Relaxed crystal structures

Ag3AlF6 (C2/m), relaxed in r2SCAN+rVV10:
{"group": "C2/m", "cell": {"a": 9.557, "b": 5.347, "c": 6.182, "beta": 127.4}, "sites": [["Ag", "2a", 0, 0, 0], ["Ag", "4i", 0.3041, 0, 0.8146], ["Al", "2d", 0, 0.5, 0.5], ["F", "4i", 0.2852, 0, 0.427], ["F", "8j", 0.0739, 0.2641, 0.7564]]}

Cs3ScF6 (P4/mnc), relaxed in r2SCAN+rVV10:
{"group": "P4/mnc", "cell": {"a": 6.612, "c": 9.786}, "sites": [["Cs", "2a", 0, 0, 0], ["Cs", "4d", 0, 0.5, 0.25], ["Sc", "2b", 0, 0, 0.5], ["F", "4e", 0, 0, 0.2927], ["F", "8h", 0.2268, 0.3652, 0]]}

Cs3ScF6 (P21/c), no spin, relaxed in r2SCAN+rVV10:
{"group": "P2_1/n", "cell": {"a": 6.661, "b": 6.626, "c": 9.731, "beta": 89.18}, "sites": [["Cs", "2a", 0, 0, 0], ["Cs", "4e", 0.0039, 0.4851, 0.2502], ["Sc", "2d", 0, 0, 0.5], ["F", "4e", 0.0327, 0.0058, 0.2927], ["F", "4e", 0.2676, 0.8604, 0.5149], ["F", "4e", 0.1381, 0.2701, 0.5114]]}

K3YF6 (P21/c), relaxed in r2SCAN+rVV10:
{"group": "P2_1/c", "cell": {"a": 6.242, "b": 6.546, "c": 10.664, "beta": 123.95}, "sites": [["K", "2a", 0, 0, 0], ["K", "4e", 0.221, 0.0578, 0.7425], ["Y", "2d", 0.5, 0, 0.5], ["F", "4e", 0.1682, 0.1781, 0.4494], ["F", "4e", 0.2505, 0.7316, 0.4219], ["F", "4e", 0.3972, 0.0647, 0.2731]]}

Na3CoF6 (P21/c), relaxed in r2SCAN+rVV10:
{"group": "P2_1/c", "cell": {"a": 5.314, "b": 5.582, "c": 9.299, "beta": 124.59}, "sites": [["Na", "2a", 0, 0, 0], ["Na", "4e", 0.2271, 0.0652, 0.7477], ["Co", "2d", 0.5, 0, 0.5], ["F", "4e", 0.166, 0.1765, 0.4476], ["F", "4e", 0.2668, 0.7247, 0.4327], ["F", "4e", 0.3903, 0.0476, 0.2754]]}

Na3InF6 (P21/c), relaxed in r2SCAN+rVV10:
{"group": "P2_1/c", "cell": {"a": 5.532, "b": 5.81, "c": 9.629, "beta": 123.37}, "sites": [["Na", "2a", 0, 0, 0], ["Na", "4e", 0.2169, 0.0644, 0.7395], ["In", "2d", 0.5, 0, 0.5], ["F", "4e", 0.1349, 0.1818, 0.4412], ["F", "4e", 0.2403, 0.7073, 0.4163], ["F", "4e", 0.3998, 0.0728, 0.2621]]}

Rb3GaF6 (Fm-3m), relaxed in r2SCAN+rVV10:
{"group": "Fm-3m", "cell": {"a": 8.956}, "sites": [["Rb", "4a", 0, 0, 0], ["Rb", "8c", 0.25, 0.25, 0.25], ["Ga", "4b", 0.5, 0.5, 0.5], ["F", "24e", 0.2886, 0, 0]]}

Rb3ScF6 (Fm-3m), relaxed in r2SCAN+rVV10:
{"group": "Fm-3m", "cell": {"a": 9.195}, "sites": [["Rb", "4a", 0, 0, 0], ["Rb", "8c", 0.25, 0.25, 0.25], ["Sc", "4b", 0.5, 0.5, 0.5], ["F", "24e", 0.282, 0, 0]]}

Rb3ErF6 (Fm-3m), relaxed in r2SCAN+rVV10:
{"group": "Fm-3m", "cell": {"a": 9.45}, "sites": [["Rb", "4a", 0, 0, 0], ["Rb", "8c", 0.25, 0.25, 0.25], ["Er", "4b", 0.5, 0.5, 0.5], ["F", "24e", 0.2749, 0, 0]]}
